Relaxed structures from a DFT study of gaseous NbO(OMe)2; name: dimethoxooxoniobium

They can include metastable forms and fragments. An ion may have rearranged or come apart. Learned potentials proposed many of the starting structures.

The neutral form of NbO(OMe)2 (2 C, 6 H, 1 Nb and 3 O atoms, doublet), relaxed in ωB97X-D3(BJ):
12
pbc="F F F"
Nb 0.474 0.679 0.023
O -0.03 2.254 -0.38
C -0.854 0.146 2.881
O -0.072 0.044 1.718
H -0.235 -0.078 3.755
H -1.675 -0.576 2.84
H -1.269 1.153 2.987
C 0.727 -0.731 -2.821
O 0.803 -0.473 -1.441
H -0.049 -1.476 -3.016
H 1.686 -1.125 -3.169
H 0.494 0.183 -3.377

The cation of NbO(OMe)2 (2 C, 6 H, 1 Nb and 3 O atoms, charge +1, singlet), relaxed in ωB97X-D3(BJ):
12
pbc="F F F"
Nb 0.548 1.227 -0.022
O -0.878 1.904 -0.562
C -0.764 0.036 2.565
O 0.206 0.438 1.585
H -0.398 0.352 3.541
H -0.85 -1.049 2.53
H -1.721 0.51 2.341
C 0.748 -0.723 -2.463
O 1.071 0.001 -1.265
H 0.582 -1.765 -2.193
H 1.6 -0.641 -3.138
H -0.145 -0.291 -2.916

The anion of NbO(OMe)2 (2 C, 6 H, 1 Nb and 3 O atoms, charge -1, singlet), relaxed in ωB97X-D3(BJ):
12
pbc="F F F"
Nb -0.013 0.399 -0.06
O -0.16 2.099 -0.34
C -0.795 0.203 2.999
O -0.405 -0.227 1.74
H -0.038 -0.064 3.752
H -1.744 -0.27 3.294
H -0.938 1.292 3.041
C 0.827 -0.681 -2.923
O 0.505 -0.703 -1.575
H 0.109 -1.281 -3.503
H 1.83 -1.104 -3.089
H 0.821 0.337 -3.337
